Relaxed structures: Hg0.125Zn0.4375Cd0.4375S0.4375Te0.5625/ZnTe on ZnTe(001)

Each layer is strained to the substrate's lattice, and an alloy is one quasirandom cell.

A superlattice of the two layers (Cd11Hg2S9Te39Zn35), relaxed in r2SCAN:
96
Lattice="8.6083 0 0 0 8.6083 0 0 0 36.0862" pbc="T T T"
Zn 8.588 0.024 0.536
Zn 4.261 0.067 0.548
Zn 8.459 4.274 0.659
Cd 4.388 4.241 0.751
Te 6.434 0.031 2.013
Te 2.11 0.141 2.076
S 6.588 4.221 2.061
Te 1.98 4.158 2.205
Cd 6.511 6.292 3.516
Cd 6.595 2.251 3.723
Cd 2.169 6.496 3.68
Zn 1.93 2.102 3.856
Te 4.196 2.243 5.21
S 0.048 2.076 5.269
Te 4.379 6.349 5.323
Te 8.58 6.54 5.345
Zn 8.505 0.191 6.675
Cd 0.029 4.156 6.791
Hg 4.336 0.03 6.899
Cd 4.222 4.253 7.172
S 6.662 0.045 8.094
S 6.542 4.291 8.24
Te 1.928 0.024 8.349
S 1.999 4.292 8.455
Cd 6.687 6.509 9.505
Hg 6.651 2.103 9.625
Zn 1.918 2.316 9.722
Zn 1.918 6.294 9.722
Te 4.227 2.13 10.968
Te 4.249 6.508 10.974
S 0.092 2.199 11.166
S 0.066 6.396 11.153
Zn 0.077 8.595 12.24
Zn 8.539 4.288 12.397
Zn 4.232 0.031 12.474
Cd 4.481 4.3 12.677
Te 6.528 0.032 13.741
Te 2.075 0.126 13.946
S 6.711 4.253 13.878
Te 2.015 4.185 14.014
Cd 6.588 6.346 15.315
Cd 6.683 2.235 15.479
Cd 2.13 6.478 15.541
Zn 1.953 2.153 15.659
Te 4.266 2.164 16.974
S 0.091 2.155 17.108
Te 4.411 6.44 17.093
Te 8.58 6.454 17.241
Zn 4.349 0.037 18.522
Zn 0.026 0.207 18.478
Zn 0.041 4.1 18.481
Zn 4.328 4.266 18.548
Te 2.174 0.033 20.004
Te 6.501 0.062 20.021
Te 6.502 4.241 20.018
Te 2.165 4.267 20.029
Zn 2.152 6.46 21.494
Zn 6.512 6.455 21.459
Zn 2.173 2.145 21.567
Zn 6.46 2.153 21.595
Te 0.018 6.459 23.027
Te 4.338 6.458 22.98
Te 0.021 2.15 23.072
Te 4.312 2.151 23.081
Zn 4.328 4.333 24.545
Zn 4.328 8.581 24.547
Zn 0.023 4.32 24.557
Zn 0.021 8.594 24.56
Te 2.175 4.312 26.062
Te 6.47 4.31 26.065
Te 2.174 8.602 26.065
Te 6.47 8.604 26.067
Zn 2.155 2.154 27.576
Zn 6.453 2.152 27.58
Zn 2.154 6.456 27.578
Zn 6.453 6.457 27.58
Te 4.3 2.147 29.101
Te 0 2.157 29.091
Te 0 6.453 29.077
Te 4.299 6.456 29.09
Zn 4.284 4.31 30.606
Zn 8.584 4.318 30.604
Zn 4.278 8.595 30.617
Zn 8.602 8.597 30.588
Te 2.13 4.317 32.111
Te 6.437 4.322 32.115
Te 2.121 8.591 32.13
Te 6.454 8.585 32.095
Zn 6.459 2.139 33.575
Zn 2.098 2.162 33.606
Zn 2.13 6.441 33.666
Zn 6.452 6.464 33.657
Te 4.293 2.112 35.039
Te 8.564 2.179 35.13
Te 8.586 6.422 35.196
Te 4.289 6.503 35.167
